Relaxed point defects in AgInZn3S5 (C2221)

Each is one defect in a periodic cell, named by the atoms that it adds and removes. Nearby atoms may have rearranged, and its site needn't be the most stable one. Unless it was free, the lattice is the bulk crystal's, which may come from another functional.

One Ag vacancy (Ag7In8S40Zn24), relaxed in r2SCAN+rVV10:
79
Lattice="0 -11.0621 0 0 16.5932 10.9852 -13.9207 19.3587 -5.4926" pbc="T T T"
S -13.749 18.088 -4.332
S -10.961 9.547 -4.221
S -10.858 15.241 -4.106
Zn -9.597 8.335 -2.798
In -12.379 10.968 -2.824
Zn -9.577 13.824 -2.754
In -12.426 16.685 -2.825
Zn -7.01 0.002 -2.743
Zn -7.002 5.53 -2.75
S -5.673 1.371 -1.387
S -8.278 4.131 -1.356
S -5.656 6.893 -1.389
S -8.286 9.662 -1.362
S -10.884 12.398 -1.429
S -13.905 15.277 -1.411
S -10.859 17.978 -1.398
In -1.477 -2.697 0.037
Zn -4.368 0 0
In -1.477 2.697 -0.037
Zn -6.947 2.769 0.009
Zn -4.346 5.531 0
Zn -6.947 8.293 -0.009
Zn -9.587 11.062 0
Ag -12.369 13.83 -0.035
Zn -9.59 16.593 0
Ag -12.369 19.357 0.035
S -3.05 6.952 1.349
S -0.01 -6.943 1.38
S -3.055 1.378 1.359
S -5.656 4.169 1.389
S -5.673 9.691 1.387
S -8.286 12.462 1.362
S -10.859 15.209 1.398
S -8.278 17.993 1.356
S -10.884 20.788 1.429
S -13.905 28.972 1.411
Ag -1.458 -0.121 2.633
Zn -4.351 2.755 2.734
Zn -4.357 8.306 2.747
Zn -7.01 11.06 2.743
Zn -7.002 16.595 2.75
Ag -1.544 5.534 2.755
Zn -9.597 13.789 2.798
Zn -9.577 19.363 2.754
In -12.379 22.219 2.824
In -12.426 27.563 2.825
S -0.017 1.369 4.112
S -3.074 4.136 4.141
S -5.666 6.91 4.106
S -3.05 9.688 4.125
S -5.666 12.43 4.095
S -8.264 15.197 4.135
S -10.858 17.945 4.106
S -8.292 20.746 4.143
S -10.961 23.639 4.221
S -13.749 26.16 4.332
In -1.509 2.766 5.493
In -1.528 8.297 5.493
Zn -4.377 11.061 5.486
Zn -6.941 13.828 5.493
Zn -9.622 16.524 5.534
Zn -4.377 16.595 5.5
Zn -6.966 19.359 5.493
Zn -9.622 22.193 5.451
Ag -12.372 30.421 5.493
S -3.074 12.458 6.844
S -8.292 17.971 6.842
S -8.264 23.52 6.85
S -0.017 4.162 6.873
S -3.05 6.905 6.86
S -5.666 15.225 6.89
S -5.666 20.745 6.879
Ag -1.544 11.06 8.23
Zn -4.357 19.35 8.238
Zn -4.351 13.838 8.251
Ag -1.458 5.653 8.352
S -3.05 9.641 9.637
S -0.01 12.474 9.605
S -3.055 15.215 9.626
